Computed properties of Ni3AuSn2 (P6/mmm)

This crystal was built from Ni3InSn2 (P6/mmm; itself a constructed crystal) by replacing In by Au.

Method
Structure relaxed by r2SCAN in our DFT code. Relaxed separately: PBEsol (our DFT code).

Computing times, on virtual CPUs of a shared AMD EPYC server
Method | k-points | One run
r2SCAN (our DFT code) | 9×9×9 | 56 s on 1 CPU
PBEsol (our DFT code) | 9×9×9 | 29 s on 1 CPU
rSCAN (GPAW) | 9×9×9 | not given
HSE06 (our DFT code) | 7×7×7 | 51 s on 6 CPUs
HISS (our DFT code) | 7×7×7 | 56 s on 6 CPUs
PBEsol+DMFT (w2dynamics) | 12×12×12 | not given
One run is the wall time to compute the 6-atom cell from scratch, at fixed geometry with those k-points, plus any analysis of its bands, orbitals and charges, which differs between methods. DMFT's k-points and times are for primitive cells, which can have fewer atoms, and one run covers its bands and all the iterations of its loop.

The properties listed below are for a state with no moment on Ni. The plasma energy is the unscreened one, from the bands' slopes on the Fermi surface, which was sampled on a fine grid of its own, and not on the k-mesh. It is not the plasmon's energy, which is shifted by transitions between bands. Among metals that have been measured, Drude fits to optical data mostly come within 10% of such values for simple and noble metals. They are up to about 40% lower for transition metals and their compounds, and lower still for strongly correlated ones. The mean over directions is a root mean square, and can be far from the value in any one direction: here the values in the basal plane and along c differ by a factor of up to 1.8. Spin-orbit coupling can matter with Au: in tests on metals with 5d elements, it lowered the plasma energy by 5% typically and 17% at most. The resistivity is only the part that phonons cause in a perfect, ordered crystal, by the Boltzmann equation with harmonic phonons and no thermal expansion. In tests, half of 74 compounds measured 1.1 to 2 times r2SCAN's value, or 1.2 to 2.1 times PBEsol's, in part from their defects. A quarter measured more, carbides often several times as much, and a few about a third less than was computed. Spin-orbit coupling is left out, and can matter with Au: in tests with Ta, W, Re, Ir and Pt, leaving it out put the resistivity 4 to 36% low. The mean over directions is the inverse of the mean conductivity, and is near a polycrystal's value.

Properties
Method | Formation energy (eV/atom) | Volume per atom (Å³) | Resistivity from phonons at 300 K (mean over directions), in μΩ cm | Drude plasma energy (mean over directions), in eV
r2SCAN | −0.078 | 16.62 | 9.62 | 4.67
PBEsol | −0.139 | 16.37 | 10.19 | 4.60

It has no band gap in r2SCAN, and the states at the Fermi level are mainly Ni d. It has none in HSE06 or HISS either. Dynamical mean-field theory (PBEsol+DMFT in w2dynamics; U = 8.5 eV and J = 0.93 eV on Ni d) describes the paramagnet at 600 K. Such results depend on U and J. The paramagnet is a Fermi liquid. It has a mass enhancement of 1.4 and no large unscreened d moment.

Stability
At 0 K, r2SCAN finds no imaginary vibration in a supercell of 72 atoms.

Structure
data_Ni3AuSn2
_symmetry_space_group_name_H-M 'P6/mmm'
_symmetry_Int_Tables_number 191
_cell_length_a 5.233
_cell_length_b 5.233
_cell_length_c 4.205
_cell_angle_alpha 90
_cell_angle_beta 90
_cell_angle_gamma 120
loop_
_atom_site_label
_atom_site_fract_x
_atom_site_fract_y
_atom_site_fract_z
Ni1 0 0.5 0
Au1 0 0 0
Sn1 0.3333 0.6667 0.5